Relaxed point defects in TlSrO2 (Cmmm)

Each is one defect in a periodic cell, named by the atoms that it adds and removes. Nearby atoms may have rearranged, and its site needn't be the most stable one. Unless it was free, the lattice is the bulk crystal's, which may come from another functional.

O in place of one Tl atom (O25Sr12Tl11, charge +4, atomic moments summing to 0.9 μB), relaxed in r2SCAN:
48
Lattice="-3.6842 5.0842 7.1574 -3.6842 -5.0842 7.1574 7.3684 0 7.1574" pbc="T T T"
Tl -0.014 -0.014 0.284
O 1.556 -0.009 2.075
Tl 3.633 -0.002 3.552
Tl -0.011 -0.012 3.689
O -1.76 -0.007 5.197
O 1.766 -0.007 5.191
Sr -1.77 -2.649 5.394
Sr -1.776 2.629 5.401
Tl 3.634 -0.023 7.117
O -3.713 -2.956 7.22
O 0.031 -2.071 7.17
Tl -0.02 -0.014 7.204
O 0.023 2.046 7.171
Sr 1.832 -2.595 8.936
Sr 1.812 2.562 8.941
Sr -1.824 -2.605 8.961
Sr -1.815 2.582 8.967
O -1.44 -0.016 9.191
O 5.685 -0.01 9.208
O 1.786 -0.013 9.254
Tl -3.479 -0.012 10.64
O 0.01 -2.895 10.74
O -3.662 -2.552 10.746
O -3.66 2.535 10.744
O 0.004 2.904 10.745
O 3.687 -2.25 10.763
Tl 0.176 -0.052 10.767
Tl 3.73 -0.008 10.771
O 3.682 2.246 10.759
O -1.338 -0.015 12.297
O 1.893 -0.014 12.363
Sr 1.874 -2.585 12.549
Sr -1.874 -2.504 12.53
Sr -1.873 2.479 12.524
Sr 1.86 2.555 12.544
O -6.134 -0.01 12.552
O -4.672 -0.011 12.73
Tl 3.676 -0.001 14.229
O 0 -2.179 14.331
O 0.004 2.144 14.327
Tl -0.1 -0.019 14.367
O 3.649 2.929 14.381
Sr 1.844 -2.538 16.178
O -1.743 -0.014 16.222
Sr 1.84 2.51 16.185
O 1.419 -0.015 16.361
Tl -0.165 -0.035 17.815
O -1.718 -0.012 19.339

O in place of one Tl atom (O25Sr12Tl11, charge -2, atomic moments summing to 0.9 μB), loosely relaxed in r2SCAN:
48
Lattice="-3.6842 5.0842 7.1574 -3.6842 -5.0842 7.1574 7.3684 0 7.1574" pbc="T T T"
O 1.567 -0.011 2.274
Tl 3.614 -0.014 3.626
Tl -0.035 -0.011 3.728
Sr -1.789 -2.784 5.438
O -1.47 -0.018 5.351
O 1.679 -0.007 5.449
Sr -1.797 2.769 5.449
Tl -3.61 -0.007 7.116
O 0.037 -2.271 7.164
Tl 0.056 -0.013 7.172
Tl 3.645 -0.017 7.2
O 0.036 2.245 7.163
Tl 7.255 -0.011 7.297
Sr -1.804 -2.665 8.907
Sr 1.817 -2.584 8.927
O -1.433 -0.025 8.901
Sr -1.799 2.639 8.905
Sr 1.81 2.556 8.934
O 1.636 -0.009 9.029
O 5.861 -0.013 8.99
Tl -3.49 -0.008 10.632
O 3.63 -2.715 10.733
O -0.017 -2.391 10.727
Tl 0.037 -0.015 10.699
O -0.02 2.358 10.733
O 3.635 2.691 10.722
O -3.693 -2.683 10.786
Tl 3.726 -0.019 10.789
O -3.689 2.661 10.78
O -5.624 -0.007 11.709
Sr 1.842 -2.574 12.545
Sr -1.855 -2.518 12.54
O -1.466 -0.016 12.484
O 1.55 -0.013 12.456
Sr -1.861 2.489 12.546
Sr 1.853 2.548 12.53
O -5.382 -0.001 13.935
Tl 0 -0.017 14.245
O -0.022 -2.39 14.311
O -0.006 2.356 14.307
O 3.654 -2.699 14.364
O 3.644 2.684 14.372
O 1.535 -0.011 15.88
O -1.51 -0.015 16.079
Sr 1.844 -2.509 16.157
Sr 1.835 2.485 16.171
Tl -0.106 -0.014 17.763
O -1.403 -0.014 19.764

O in place of one Tl atom (O25Sr12Tl11, charge -4, atomic moments summing to 0.8 μB), loosely relaxed in r2SCAN:
48
Lattice="-3.6842 5.0842 7.1574 -3.6842 -5.0842 7.1574 7.3684 0 7.1574" pbc="T T T"
O 1.715 -0.101 2.61
Tl -0.045 -0.037 3.763
Tl 3.688 -0.019 3.845
O -1.478 -0.026 5.361
Sr -1.785 2.68 5.416
Sr -1.755 -2.846 5.462
O 1.652 0.029 5.597
Tl -3.628 -0.036 7.102
O 0.115 -2.253 7.152
Tl 0.07 0.005 7.191
Tl 3.741 0.002 7.245
O 0.036 2.33 7.151
O -3.639 2.76 7.187
O -1.445 0.002 8.837
Sr -1.761 -2.815 8.862
Sr 1.828 -2.585 8.906
O 6.051 0.007 8.932
Sr 1.818 2.57 8.919
Sr -1.77 2.681 8.912
O 1.598 0.007 9.061
Tl -3.614 -0.038 10.517
O 3.651 -2.716 10.71
O 0.001 -2.408 10.691
Tl -0.01 -0.02 10.659
Tl 3.665 -0.027 10.736
O 0.016 2.382 10.717
O 3.635 2.619 10.704
O -3.705 -2.716 10.771
O -3.701 2.596 10.776
O -5.711 -0.103 11.765
O -1.608 0.004 12.248
O 1.648 -0.018 12.264
Sr 1.86 -2.567 12.515
Sr -1.863 -2.499 12.496
Sr -1.852 2.507 12.518
Sr 1.885 2.539 12.515
Tl -0.026 -0.008 14.214
O -0.017 -2.48 14.28
O 3.608 -2.488 14.324
O -5.24 0.493 14.344
O 0.03 2.469 14.287
Tl -7.282 0.006 14.354
O 1.627 0.005 15.911
Sr 1.862 -2.541 16.118
Sr 1.868 2.545 16.141
O -1.65 -0.012 16.319
Tl -0.052 -0.019 17.741
O -1.349 -0.002 19.857
